Relaxed structures from a DFT study of the bcc Mo(110) / C49 HfSi2(001) junction

They can include metastable forms and reference structures, such as a clean host or a free molecule. Learned potentials proposed many of the starting structures, and made any amorphous part.

The stack (21 Hf, 60 Mo and 42 Si atoms), relaxed in r2SCAN under constraints:
123
Lattice="9.2893 0 0 2.8431 8.8394 0 0 0 36" pbc="T T F"
Mo 1.548 0 6.5
Mo 4.645 0 6.5
Mo 7.741 0 6.5
Mo 3.033 2.21 6.5
Mo 6.13 2.21 6.5
Mo 9.226 2.21 6.5
Mo 1.422 4.42 6.5
Mo 4.518 4.42 6.5
Mo 7.614 4.42 6.5
Mo 2.906 6.63 6.5
Mo 6.003 6.63 6.5
Mo 9.099 6.63 6.5
Mo 0 0 8.751
Mo 3.096 0 8.751
Mo 6.193 0 8.751
Mo 1.485 2.21 8.751
Mo 4.581 2.21 8.751
Mo 7.678 2.21 8.751
Mo 2.97 4.42 8.751
Mo 6.066 4.42 8.751
Mo 9.163 4.42 8.751
Mo 4.455 6.63 8.751
Mo 7.551 6.63 8.751
Mo 10.648 6.63 8.751
Mo 1.548 0.013 11.008
Mo 3.032 2.21 11.016
Mo 6.13 2.2 11.001
Mo 9.23 2.216 11.006
Mo 1.425 4.415 11.017
Mo 4.516 4.412 10.999
Mo 7.619 4.419 11.005
Mo 2.909 6.629 11.001
Mo 6 6.629 10.996
Mo 9.101 6.63 11.012
Mo 7.484 8.837 11.007
Mo 10.586 8.838 11.007
Mo 9.28 0.004 13.23
Mo 7.682 2.213 13.239
Mo 6.082 4.419 13.209
Mo 4.457 6.627 13.21
Mo 1.495 2.24 13.318
Mo 4.57 2.194 13.252
Mo 2.967 4.429 13.271
Mo 9.179 4.444 13.288
Mo 7.548 6.628 13.256
Mo 10.646 6.618 13.261
Mo 5.939 8.822 13.265
Mo 9.021 8.82 13.259
Mo 6.137 2.235 15.386
Mo 4.565 4.432 15.408
Mo 6.008 6.591 15.442
Mo 2.887 6.69 15.407
Mo 7.649 0.004 15.476
Mo 9.253 2.21 15.463
Mo 7.722 4.412 15.486
Mo 4.338 8.837 15.475
Mo 7.442 8.833 15.534
Mo 3.058 2.158 15.57
Mo 9.068 6.634 15.553
Mo 1.484 4.409 15.803
Si 6.021 0.901 17.518
Si 10.789 6.681 17.486
Si 3.513 3.802 17.579
Si 7.334 6.382 17.573
Si 2.38 0.546 17.718
Si 9.272 3.456 17.704
Hf 6.406 3.702 17.843
Hf 4.417 6.602 17.816
Hf 8.849 0.635 17.873
Hf 8.993 7.658 19.442
Si 6.998 1.694 19.532
Hf 4.034 1.799 19.506
Si 1.215 1.992 19.523
Hf 1.78 4.714 19.517
Si 8.271 4.922 19.503
Si 2.603 7.487 19.536
Si 6.201 7.893 19.494
Si 4.682 4.613 19.557
Si 2.264 0.508 21.321
Si 5.735 0.767 21.318
Si 9.357 3.447 21.343
Si 7.232 6.404 21.327
Si 10.659 6.649 21.341
Hf 8.721 0.695 21.358
Si 3.509 3.706 21.356
Hf 6.543 3.653 21.361
Hf 4.411 6.604 21.366
Hf 3.991 1.769 23.143
Hf 8.973 7.668 23.148
Si 6.973 1.688 23.161
Si 1.174 1.978 23.161
Si 4.807 4.636 23.162
Hf 1.821 4.72 23.158
Si 8.306 4.926 23.153
Si 2.657 7.574 23.16
Si 6.168 7.877 23.157
Si 2.24 0.504 24.981
Hf 8.727 0.719 24.981
Si 5.722 0.785 24.981
Si 9.38 3.451 24.981
Si 3.573 3.732 24.981
Hf 6.578 3.665 24.981
Si 7.231 6.397 24.981
Hf 4.429 6.612 24.981
Si 10.713 6.678 24.981
Si 6.982 1.704 26.791
Hf 3.977 1.77 26.791
Si 1.175 1.985 26.791
Hf 1.828 4.717 26.791
Si 4.834 4.65 26.791
Si 8.316 4.931 26.791
Si 2.685 7.597 26.791
Hf 8.969 7.663 26.791
Si 6.167 7.878 26.791
Si 2.24 0.504 28.6
Hf 8.727 0.719 28.6
Si 5.722 0.785 28.6
Si 9.38 3.451 28.6
Si 3.573 3.732 28.6
Hf 6.578 3.665 28.6
Si 7.231 6.397 28.6
Hf 4.429 6.612 28.6
Si 10.713 6.678 28.6

The stack (22 Hf, 60 Mo and 44 Si atoms), relaxed in r2SCAN under constraints:
126
Lattice="9.2893 0 0 2.8431 8.8394 0 0 0 36" pbc="T T F"
Mo 1.548 0 6.5
Mo 4.645 0 6.5
Mo 7.741 0 6.5
Mo 3.033 2.21 6.5
Mo 6.13 2.21 6.5
Mo 9.226 2.21 6.5
Mo 1.422 4.42 6.5
Mo 4.518 4.42 6.5
Mo 7.614 4.42 6.5
Mo 2.906 6.63 6.5
Mo 6.003 6.63 6.5
Mo 9.099 6.63 6.5
Mo 0 0 8.751
Mo 3.096 0 8.751
Mo 6.193 0 8.751
Mo 1.485 2.21 8.751
Mo 4.581 2.21 8.751
Mo 7.678 2.21 8.751
Mo 2.97 4.42 8.751
Mo 6.066 4.42 8.751
Mo 9.163 4.42 8.751
Mo 4.455 6.63 8.751
Mo 7.551 6.63 8.751
Mo 10.648 6.63 8.751
Mo 1.546 0 11.019
Mo 4.642 0.005 11.022
Mo 7.744 0.003 11.012
Mo 3.035 2.196 11.015
Mo 6.13 2.204 11.012
Mo 9.228 2.194 11.007
Mo 1.423 4.416 10.992
Mo 4.516 4.416 10.999
Mo 7.609 4.417 10.996
Mo 2.907 6.643 11.015
Mo 5.998 6.64 11.015
Mo 9.094 6.643 11
Mo 2.98 4.41 13.196
Mo 6.068 4.418 13.243
Mo 9.156 4.416 13.171
Mo 7.541 6.639 13.23
Mo 10.658 6.657 13.234
Mo 0.004 0.001 13.295
Mo 3.096 0.006 13.319
Mo 6.192 0.01 13.28
Mo 1.484 2.185 13.278
Mo 4.577 2.197 13.273
Mo 7.678 2.189 13.262
Mo 4.464 6.638 13.271
Mo 1.431 4.429 15.279
Mo 4.453 4.437 15.43
Mo 7.664 4.404 15.379
Mo 9.127 6.622 15.399
Mo 6.124 2.213 15.542
Mo 6.007 6.628 15.548
Mo 7.512 8.806 15.538
Mo 7.745 0.037 15.6
Mo 9.243 2.2 15.569
Mo 2.9 6.647 15.575
Mo 4.378 8.799 15.588
Mo 3.011 2.174 15.662
Si 6.066 4.417 17.25
Si 9.371 4.451 17.308
Si 2.789 4.347 17.353
Si 10.551 6.75 17.518
Si 4.643 1.981 17.556
Si 1.37 2.308 17.749
Si 5.836 8.724 17.688
Si 6.355 0.069 17.768
Hf 7.715 6.58 17.764
Hf 7.618 2.601 18.129
Hf 4.558 6.199 18.174
Hf 2.862 8.816 18.188
Si 5.298 3.82 19.662
Si 8.884 4.313 19.94
Si 7.476 0.813 19.974
Hf 4.589 0.984 19.977
Si 1.759 1.265 19.983
Hf 2.425 4.025 20.009
Si 2.982 6.83 20.019
Hf 9.524 6.998 20.09
Si 6.633 7.096 20.095
Si 9.923 2.725 21.72
Hf 7.089 2.93 21.675
Si 4.182 3.016 21.717
Si 6.266 0.078 21.836
Si 7.745 5.644 21.787
Hf 4.911 5.827 21.755
Si 1.935 5.933 21.845
Si 5.611 8.594 21.757
Hf 12.089 8.817 21.824
Si 7.525 1.003 23.611
Hf 4.507 1.054 23.592
Si 1.704 1.266 23.601
Si 5.364 3.89 23.581
Hf 2.379 3.971 23.585
Si 8.839 4.184 23.601
Si 3.22 6.853 23.619
Hf 9.491 6.931 23.613
Si 6.679 7.133 23.611
Si 6.256 0.052 25.421
Si 9.915 2.718 25.421
Hf 7.113 2.932 25.421
Si 4.107 2.999 25.421
Si 7.766 5.664 25.421
Si 1.959 5.945 25.421
Hf 4.964 5.879 25.421
Si 5.617 8.611 25.421
Hf 12.105 8.825 25.421
Hf 4.512 1.037 27.23
Si 7.517 0.971 27.23
Si 1.71 1.252 27.23
Si 5.368 3.917 27.23
Hf 2.363 3.984 27.23
Si 8.85 4.198 27.23
Si 3.219 6.864 27.23
Hf 9.504 6.93 27.23
Si 6.702 7.145 27.23
Si 6.256 0.052 29.039
Si 9.915 2.718 29.039
Hf 7.113 2.932 29.039
Si 4.107 2.999 29.039
Si 7.766 5.664 29.039
Si 1.959 5.945 29.039
Hf 4.964 5.879 29.039
Si 5.617 8.611 29.039
Hf 12.105 8.825 29.039

The stack (22 Hf, 60 Mo and 44 Si atoms), relaxed in r2SCAN under constraints:
126
Lattice="9.2893 0 0 2.8431 8.8394 0 0 0 36" pbc="T T F"
Mo 1.548 0 6.5
Mo 4.645 0 6.5
Mo 7.741 0 6.5
Mo 3.033 2.21 6.5
Mo 6.13 2.21 6.5
Mo 9.226 2.21 6.5
Mo 1.422 4.42 6.5
Mo 4.518 4.42 6.5
Mo 7.614 4.42 6.5
Mo 2.906 6.63 6.5
Mo 6.003 6.63 6.5
Mo 9.099 6.63 6.5
Mo 0 0 8.751
Mo 3.096 0 8.751
Mo 6.193 0 8.751
Mo 1.485 2.21 8.751
Mo 4.581 2.21 8.751
Mo 7.678 2.21 8.751
Mo 2.97 4.42 8.751
Mo 6.066 4.42 8.751
Mo 9.163 4.42 8.751
Mo 4.455 6.63 8.751
Mo 7.551 6.63 8.751
Mo 10.648 6.63 8.751
Mo 1.549 -0.001 11.015
Mo 4.643 0.007 11.016
Mo 7.745 0.003 11.007
Mo 3.035 2.199 11.019
Mo 6.13 2.207 11.008
Mo 9.229 2.198 11.003
Mo 1.425 4.418 10.996
Mo 4.519 4.418 11.007
Mo 7.616 4.417 10.995
Mo 2.91 6.634 11.01
Mo 5.997 6.642 11.012
Mo 9.097 6.642 11.001
Mo 2.975 4.404 13.226
Mo 6.068 4.42 13.234
Mo 9.162 4.412 13.184
Mo 7.545 6.647 13.222
Mo 10.657 6.656 13.225
Mo 0.005 0.004 13.281
Mo 3.095 0.008 13.321
Mo 6.187 0.018 13.277
Mo 1.484 2.19 13.278
Mo 4.578 2.193 13.274
Mo 7.681 2.189 13.26
Mo 4.467 6.642 13.262
Mo 1.428 4.435 15.329
Mo 7.649 4.418 15.349
Mo 9.112 6.631 15.397
Mo 6.103 2.214 15.502
Mo 9.217 2.174 15.55
Mo 4.512 4.453 15.467
Mo 6.02 6.623 15.535
Mo 2.952 6.658 15.501
Mo 7.729 0.001 15.589
Mo 3.02 2.217 15.621
Mo 4.397 8.834 15.62
Mo 7.502 8.776 15.59
Si 6.224 4.464 17.325
Si 2.82 4.314 17.369
Si 4.649 1.907 17.514
Si 10.733 6.657 17.464
Hf 9.247 4.585 17.642
Si 7.553 6.696 17.601
Si 1.334 2.263 17.684
Si 9.152 8.717 17.747
Si 5.779 8.83 17.8
Hf 7.394 2.361 18.11
Hf 4.602 6.24 18.129
Hf 12.105 8.767 18.178
Si 5.222 3.787 19.634
Si 2.884 6.749 19.946
Hf 9.33 6.825 19.864
Si 7.39 0.674 19.98
Hf 4.517 0.991 19.988
Si 1.69 1.217 19.959
Hf 2.316 3.953 19.969
Si 6.551 7.128 19.951
Si 8.709 4.034 20.078
Si 9.828 2.62 21.726
Hf 6.96 2.794 21.708
Si 4.083 2.977 21.689
Si 7.614 5.557 21.687
Hf 4.825 5.777 21.678
Si 5.529 8.539 21.723
Si 11.091 5.859 21.763
Si 9.01 8.734 21.771
Hf 12.011 8.71 21.794
Hf 4.42 0.967 23.541
Si 5.261 3.83 23.549
Hf 2.276 3.894 23.546
Si 7.413 0.868 23.568
Si 1.624 1.166 23.579
Si 8.733 4.089 23.566
Si 3.112 6.751 23.566
Hf 9.39 6.825 23.567
Si 6.582 7.048 23.555
Si 9.818 2.625 25.377
Hf 7.016 2.84 25.377
Si 4.01 2.906 25.377
Si 7.669 5.572 25.377
Hf 4.867 5.786 25.377
Si 11.151 5.853 25.377
Si 5.52 8.518 25.377
Hf 12.007 8.733 25.377
Si 9.002 8.799 25.377
Hf 4.414 0.945 27.186
Si 7.42 0.878 27.186
Si 1.613 1.159 27.186
Si 5.271 3.825 27.186
Hf 2.266 3.891 27.186
Si 8.753 4.106 27.186
Si 3.122 6.771 27.186
Hf 9.406 6.837 27.186
Si 6.604 7.052 27.186
Si 9.818 2.625 28.995
Hf 7.016 2.84 28.995
Si 4.01 2.906 28.995
Si 7.669 5.572 28.995
Hf 4.867 5.786 28.995
Si 11.151 5.853 28.995
Si 5.52 8.518 28.995
Hf 12.007 8.733 28.995
Si 9.002 8.799 28.995

The stack (21 Hf, 60 Mo and 42 Si atoms), relaxed in r2SCAN under constraints:
123
Lattice="9.2893 0 0 2.8431 8.8394 0 0 0 36" pbc="T T F"
Mo 1.548 0 6.5
Mo 4.645 0 6.5
Mo 7.741 0 6.5
Mo 3.033 2.21 6.5
Mo 6.13 2.21 6.5
Mo 9.226 2.21 6.5
Mo 1.422 4.42 6.5
Mo 4.518 4.42 6.5
Mo 7.614 4.42 6.5
Mo 2.906 6.63 6.5
Mo 6.003 6.63 6.5
Mo 9.099 6.63 6.5
Mo 0 0 8.751
Mo 3.096 0 8.751
Mo 6.193 0 8.751
Mo 1.485 2.21 8.751
Mo 4.581 2.21 8.751
Mo 7.678 2.21 8.751
Mo 2.97 4.42 8.751
Mo 6.066 4.42 8.751
Mo 9.163 4.42 8.751
Mo 4.455 6.63 8.751
Mo 7.551 6.63 8.751
Mo 10.648 6.63 8.751
Mo 1.549 0 10.998
Mo 3.034 2.21 11.008
Mo 6.133 2.21 11.004
Mo 9.225 2.213 11.001
Mo 4.52 4.416 11.005
Mo 7.616 4.431 11.006
Mo 10.709 4.418 11.01
Mo 2.905 6.622 11
Mo 6.007 6.633 11.008
Mo 9.1 6.629 11.017
Mo 7.489 8.836 11.017
Mo 10.582 8.834 11
Mo 1.478 2.197 13.249
Mo 7.672 2.211 13.216
Mo 6.058 4.426 13.241
Mo 4.472 6.639 13.225
Mo 2.857 8.834 13.212
Mo 3.105 0.02 13.274
Mo 6.19 0 13.271
Mo 4.574 2.193 13.255
Mo 2.951 4.405 13.254
Mo 9.162 4.421 13.282
Mo 10.645 6.63 13.259
Mo 7.572 6.66 13.314
Mo 7.748 0.034 15.407
Mo 6.088 2.24 15.432
Mo 9.196 2.187 15.443
Mo 4.451 4.422 15.434
Mo 2.975 6.644 15.411
Mo 2.99 2.222 15.524
Mo 7.571 4.422 15.491
Mo 10.689 4.403 15.518
Mo 6.085 6.644 15.458
Mo 4.447 8.835 15.483
Mo 4.651 0.008 15.714
Mo 9.153 6.57 15.658
Si 4.627 2.651 17.483
Si 9.376 8.495 17.548
Si 1.12 2.27 17.591
Si 2.339 5.661 17.592
Si 5.866 8.176 17.643
Hf 7.504 2.479 17.835
Si 8.085 5.297 17.769
Hf 2.972 8.409 17.833
Hf 5.256 5.443 17.895
Hf 2.706 3.565 19.45
Hf 4.789 0.609 19.496
Si 1.995 0.822 19.503
Si 5.643 3.426 19.54
Si 9.196 3.811 19.516
Si 7 6.721 19.534
Si 7.681 0.49 19.553
Si 3.46 6.416 19.562
Hf 9.82 6.547 19.557
Si 0.942 2.305 21.325
Si 4.386 2.558 21.333
Si 8.072 5.243 21.343
Si 2.242 5.498 21.348
Si 5.899 8.193 21.348
Hf 7.402 2.5 21.37
Hf 5.247 5.439 21.372
Hf 3.085 8.397 21.372
Si 9.333 8.455 21.366
Si 7.791 0.538 23.171
Hf 4.807 0.623 23.164
Si 2.003 0.83 23.16
Si 5.648 3.476 23.17
Hf 2.674 3.566 23.153
Si 9.152 3.776 23.169
Si 3.505 6.431 23.171
Hf 9.808 6.513 23.162
Si 6.998 6.721 23.169
Si 0.925 2.299 24.99
Hf 7.412 2.514 24.99
Si 4.407 2.58 24.99
Si 8.066 5.245 24.99
Si 2.258 5.526 24.99
Hf 5.264 5.46 24.99
Si 5.917 8.192 24.99
Hf 3.115 8.406 24.99
Si 9.399 8.473 24.99
Hf 4.811 0.618 26.799
Si 7.817 0.552 26.799
Si 2.009 0.833 26.799
Si 5.668 3.498 26.799
Hf 2.663 3.565 26.799
Si 9.15 3.779 26.799
Si 3.519 6.445 26.799
Hf 9.803 6.511 26.799
Si 7.001 6.726 26.799
Si 0.925 2.299 28.609
Hf 7.412 2.514 28.609
Si 4.407 2.58 28.609
Si 8.066 5.245 28.609
Si 2.258 5.526 28.609
Hf 5.264 5.46 28.609
Si 5.917 8.192 28.609
Hf 3.115 8.406 28.609
Si 9.399 8.473 28.609

The stack (21 Hf, 60 Mo and 42 Si atoms), relaxed in r2SCAN under constraints:
123
Lattice="9.2893 0 0 2.8431 8.8394 0 0 0 36" pbc="T T F"
Mo 1.548 0 6.5
Mo 4.645 0 6.5
Mo 7.741 0 6.5
Mo 3.033 2.21 6.5
Mo 6.13 2.21 6.5
Mo 9.226 2.21 6.5
Mo 1.422 4.42 6.5
Mo 4.518 4.42 6.5
Mo 7.614 4.42 6.5
Mo 2.906 6.63 6.5
Mo 6.003 6.63 6.5
Mo 9.099 6.63 6.5
Mo 0 0 8.751
Mo 3.096 0 8.751
Mo 6.193 0 8.751
Mo 1.485 2.21 8.751
Mo 4.581 2.21 8.751
Mo 7.678 2.21 8.751
Mo 2.97 4.42 8.751
Mo 6.066 4.42 8.751
Mo 9.163 4.42 8.751
Mo 4.455 6.63 8.751
Mo 7.551 6.63 8.751
Mo 10.648 6.63 8.751
Mo 1.55 0.001 11.003
Mo 3.039 2.208 11.005
Mo 6.125 2.209 10.999
Mo 9.227 2.213 11
Mo 4.522 4.424 11.008
Mo 7.613 4.429 11.013
Mo 10.708 4.422 11.008
Mo 2.907 6.626 10.997
Mo 6.002 6.631 11.014
Mo 9.098 6.625 11.003
Mo 7.491 8.827 11.014
Mo 10.586 8.838 11.008
Mo 9.289 0.004 13.213
Mo 1.493 2.217 13.245
Mo 4.586 2.209 13.235
Mo 7.682 2.245 13.241
Mo 2.967 4.414 13.242
Mo 9.033 8.827 13.225
Mo 3.087 0.011 13.264
Mo 6.074 4.416 13.28
Mo 9.152 4.411 13.279
Mo 4.442 6.638 13.251
Mo 7.536 6.6 13.304
Mo 10.647 6.613 13.258
Mo 6.217 2.155 15.391
Mo 2.851 6.657 15.44
Mo 10.65 8.829 15.392
Mo 1.519 0.004 15.475
Mo 4.692 0.016 15.527
Mo 3.096 2.228 15.5
Mo 9.268 2.204 15.459
Mo 4.536 4.41 15.467
Mo 10.628 4.435 15.523
Mo 9.036 6.618 15.481
Mo 5.939 6.672 15.498
Mo 7.567 4.324 16.194
Si 2.998 0.205 17.471
Si 7.76 1.968 17.483
Si 1.619 2.489 17.498
Si 7.429 7.043 17.47
Si 5.639 5.058 17.642
Si 9.399 5.216 17.743
Hf 4.895 2.232 17.844
Hf 2.864 5.015 17.888
Hf 9.961 7.99 17.902
Si 2.655 7.183 19.446
Hf 0.394 1.094 19.523
Si 6.727 1.203 19.543
Hf 7.551 4.029 19.521
Si 10.357 3.812 19.632
Si 4.623 4.145 19.64
Hf 5.446 6.986 19.579
Si 3.241 0.899 19.721
Si 8.268 6.737 19.699
Si 7.978 2.081 21.364
Hf 5.01 2.168 21.433
Si 2.137 2.362 21.384
Hf 2.837 5.127 21.401
Si 5.869 5.051 21.404
Si 9.322 5.278 21.413
Si 3.68 7.978 21.38
Hf 10.013 8.044 21.385
Si 7.177 8.251 21.376
Si 3.235 0.881 23.229
Hf 0.422 1.083 23.188
Si 6.741 1.16 23.209
Si 10.377 3.828 23.229
Hf 7.566 4.025 23.201
Si 4.579 4.128 23.213
Si 8.24 6.769 23.227
Hf 5.418 6.991 23.194
Si 2.441 7.068 23.219
Hf 4.969 2.14 25.032
Si 7.974 2.074 25.032
Si 2.167 2.355 25.032
Si 5.825 5.02 25.032
Hf 2.82 5.087 25.032
Si 9.307 5.301 25.032
Si 3.676 7.967 25.032
Hf 9.96 8.033 25.032
Si 7.158 8.248 25.032
Si 3.231 0.874 26.841
Hf 0.429 1.089 26.841
Si 6.713 1.155 26.841
Si 10.372 3.821 26.841
Hf 7.57 4.035 26.841
Si 4.564 4.102 26.841
Si 8.223 6.767 26.841
Si 2.416 7.048 26.841
Hf 5.421 6.982 26.841
Hf 4.969 2.14 28.651
Si 7.974 2.074 28.651
Si 2.167 2.355 28.651
Si 5.825 5.02 28.651
Hf 2.82 5.087 28.651
Si 9.307 5.301 28.651
Si 3.676 7.967 28.651
Hf 9.96 8.033 28.651
Si 7.158 8.248 28.651

One of the parted halves (60 Mo atoms), relaxed in r2SCAN with the first 24 atoms held:
60
Lattice="9.2893 0 0 2.8431 8.8394 0 0 0 36" pbc="T T F"
Mo 1.548 0 6.5
Mo 4.645 0 6.5
Mo 7.741 0 6.5
Mo 3.033 2.21 6.5
Mo 6.13 2.21 6.5
Mo 9.226 2.21 6.5
Mo 1.422 4.42 6.5
Mo 4.518 4.42 6.5
Mo 7.614 4.42 6.5
Mo 2.906 6.63 6.5
Mo 6.003 6.63 6.5
Mo 9.099 6.63 6.5
Mo 0 0 8.751
Mo 3.096 0 8.751
Mo 6.193 0 8.751
Mo 1.485 2.21 8.751
Mo 4.581 2.21 8.751
Mo 7.678 2.21 8.751
Mo 2.97 4.42 8.751
Mo 6.066 4.42 8.751
Mo 9.163 4.42 8.751
Mo 4.455 6.63 8.751
Mo 7.551 6.63 8.751
Mo 10.648 6.63 8.751
Mo 1.548 0 11.003
Mo 4.644 0 11.003
Mo 7.741 0 11.003
Mo 3.032 2.21 11.003
Mo 6.129 2.21 11.003
Mo 9.225 2.21 11.003
Mo 1.421 4.419 11.003
Mo 4.518 4.42 11.003
Mo 7.614 4.419 11.003
Mo 2.906 6.629 11.003
Mo 6.002 6.629 11.003
Mo 9.099 6.629 11.003
Mo -0.001 0 13.261
Mo 3.096 0 13.261
Mo 6.192 0 13.261
Mo 1.484 2.21 13.262
Mo 4.581 2.209 13.262
Mo 7.677 2.209 13.262
Mo 2.969 4.419 13.261
Mo 6.065 4.419 13.261
Mo 9.162 4.419 13.262
Mo 4.454 6.629 13.262
Mo 7.55 6.629 13.261
Mo 10.647 6.629 13.262
Mo 1.547 -0.001 15.416
Mo 4.643 0 15.416
Mo 7.74 -0.001 15.416
Mo 3.032 2.21 15.417
Mo 6.129 2.209 15.417
Mo 9.226 2.209 15.417
Mo 1.42 4.419 15.416
Mo 4.517 4.419 15.416
Mo 7.613 4.419 15.416
Mo 2.905 6.629 15.417
Mo 6.001 6.629 15.417
Mo 9.097 6.629 15.417

One of the parted halves (21 Hf and 42 Si atoms), relaxed in r2SCAN with the first 27 atoms held:
63
Lattice="9.2893 0 0 2.8431 8.8394 0 0 0 36" pbc="T T F"
Si 2.24 0.504 24.981
Hf 8.727 0.719 24.981
Si 5.722 0.785 24.981
Si 9.38 3.451 24.981
Si 3.573 3.732 24.981
Hf 6.578 3.665 24.981
Si 7.231 6.397 24.981
Hf 4.429 6.612 24.981
Si 10.713 6.678 24.981
Si 6.982 1.704 26.791
Hf 3.977 1.77 26.791
Si 1.175 1.985 26.791
Hf 1.828 4.717 26.791
Si 4.834 4.65 26.791
Si 8.316 4.931 26.791
Si 2.685 7.597 26.791
Hf 8.969 7.663 26.791
Si 6.167 7.878 26.791
Si 2.24 0.504 28.6
Hf 8.727 0.719 28.6
Si 5.722 0.785 28.6
Si 9.38 3.451 28.6
Si 3.573 3.732 28.6
Hf 6.578 3.665 28.6
Si 7.231 6.397 28.6
Hf 4.429 6.612 28.6
Si 10.713 6.678 28.6
Si 5.969 0.963 17.563
Si 3.819 3.91 17.563
Si 10.96 6.856 17.563
Si 2.194 0.473 17.79
Hf 8.703 0.699 17.837
Si 9.335 3.42 17.79
Hf 6.554 3.646 17.837
Si 7.187 6.366 17.79
Hf 4.405 6.592 17.837
Hf 4.022 1.802 19.424
Hf 1.873 4.749 19.424
Hf 9.014 7.695 19.424
Si 1.179 1.988 19.464
Si 8.32 4.935 19.465
Si 6.171 7.881 19.464
Si 6.973 1.698 19.556
Si 4.824 4.644 19.556
Si 2.675 7.59 19.557
Si 2.252 0.514 21.334
Si 5.708 0.777 21.314
Si 9.392 3.46 21.334
Si 3.559 3.723 21.314
Si 7.244 6.407 21.334
Si 10.699 6.669 21.314
Hf 8.721 0.714 21.362
Hf 6.572 3.66 21.362
Hf 4.424 6.607 21.362
Hf 3.988 1.779 23.143
Hf 1.839 4.725 23.143
Hf 8.979 7.672 23.143
Si 6.96 1.686 23.159
Si 1.177 1.985 23.151
Si 4.811 4.632 23.159
Si 8.317 4.932 23.151
Si 2.663 7.578 23.159
Si 6.168 7.878 23.151
